Relaxed point defects in Ba3MnNb2O9 (P-3m1)

Each is one defect in a periodic cell, named by the atoms that it adds and removes. Nearby atoms may have rearranged, and its site needn't be the most stable one. Unless it was free, the lattice is the bulk crystal's, which may come from another functional.

One O vacancy (Ba24Mn8Nb16O71, net moment 0.5 μB), relaxed in r2SCAN+U:
119
Lattice="0 10.099 7.1688 0 20.198 0 -11.6613 -10.099 -14.3377" pbc="T T T"
O -10.249 -4.158 -12.058
O -10.146 0.884 -12.054
O -10.278 5.886 -12.087
Ba -11.646 -6.745 -11.965
O -11.647 8.332 -12.028
O -10.137 10.976 -12.033
Mn -8.756 -5.049 -10.758
Ba -11.648 -3.327 -9.568
Ba -8.747 1.688 -9.555
Ba -8.695 11.751 -9.597
O -10.425 14.331 -9.552
O -8.746 -3.299 -9.466
O -10.139 -0.872 -9.483
O -10.266 4.176 -9.475
O -8.781 6.827 -9.498
O -10.154 9.284 -9.452
Nb -8.745 -1.678 -8.426
Nb -8.759 8.417 -8.425
Nb -11.581 13.42 -8.334
O -5.842 -5.048 -7.175
O -7.289 -2.526 -7.167
O -8.748 0.001 -7.173
O -10.207 2.527 -7.172
O -7.293 2.536 -7.185
Ba -8.747 5.053 -7.179
O -10.224 7.586 -7.18
O -7.31 7.582 -7.181
O -8.749 10.121 -7.166
O -10.237 12.643 -7.197
O -7.298 12.615 -7.163
Ba -8.716 15.177 -7.155
O -10.212 17.671 -7.177
Nb -8.746 1.688 -5.927
Nb -5.836 6.738 -5.926
Nb -8.694 11.751 -5.893
Nb -5.833 16.844 -5.926
O -5.83 -1.751 -4.874
O -7.343 0.883 -4.874
O -4.296 0.877 -4.862
O -8.746 3.295 -4.869
O -7.232 5.926 -4.873
O -4.442 5.933 -4.874
O -5.841 8.352 -4.884
O -4.318 10.981 -4.876
O -8.757 13.394 -4.893
O -7.23 16.029 -4.875
O -4.433 16.021 -4.867
Ba -5.837 3.373 -4.779
Ba -8.752 8.397 -4.773
O -7.34 10.97 -4.837
Ba -5.819 13.478 -4.771
Ba -8.749 18.522 -4.78
Mn -5.825 -0.003 -3.592
Mn -2.92 5.052 -3.59
Mn -5.819 10.091 -3.577
Mn -8.75 15.147 -3.598
Mn -2.94 15.166 -3.609
Ba -2.919 1.682 -2.402
Ba -5.835 6.734 -2.405
Ba -2.94 11.751 -2.399
Ba -5.837 16.839 -2.401
O -7.271 4.152 -2.286
O -4.46 4.181 -2.318
O -2.916 6.801 -2.304
O -7.345 9.221 -2.302
O -4.311 9.22 -2.308
O -5.832 11.863 -2.307
O -7.206 14.291 -2.324
O -4.386 14.265 -2.296
O -2.879 16.869 -2.292
O -7.362 19.332 -2.309
O -4.317 19.292 -2.323
O -5.834 21.949 -2.296
Nb -5.835 3.369 -1.25
Nb -2.917 8.408 -1.252
Nb -5.825 13.472 -1.257
Nb -2.914 18.51 -1.259
O -1.497 12.677 -0.073
O -0.076 15.16 -0.084
O -1.463 2.531 -0.006
Ba -2.92 5.048 -0.009
O -0.009 5.055 -0.004
O -4.378 7.573 -0.004
O -1.474 7.565 0.012
Ba -5.834 10.104 -0.005
O -2.917 10.105 -0.007
Ba -0.011 10.058 0.017
O -4.395 12.624 0.007
O -5.837 15.157 -0.013
Ba -2.93 15.161 0.023
O -4.382 17.674 -0.012
O -1.463 17.704 0.008
Ba -5.814 20.189 -0.015
O -2.935 20.207 -0.024
O -4.379 22.744 0.003
Nb -2.928 11.791 1.239
Nb -0.009 16.847 1.24
Nb -2.915 21.885 1.249
Nb -0.007 6.722 1.252
O -1.385 5.9 2.339
O -0.013 8.345 2.291
O -1.495 11.004 2.261
O -2.913 13.401 2.289
O -1.399 16.023 2.288
O -1.524 21.042 2.271
O -2.89 23.49 2.332
Ba -2.914 8.425 2.393
Ba -0.005 13.469 2.433
Ba -2.922 18.519 2.39
Mn 0.001 10.108 3.572
Mn -0.009 20.208 3.58
O -1.53 9.23 4.849
Ba -0.009 16.832 4.767
O -0.144 22.071 4.781
O -0.003 11.857 4.863
O -1.399 14.274 4.859
O -1.512 19.319 4.873
Nb -0.005 13.466 5.918
Ba -0.005 10.105 7.159
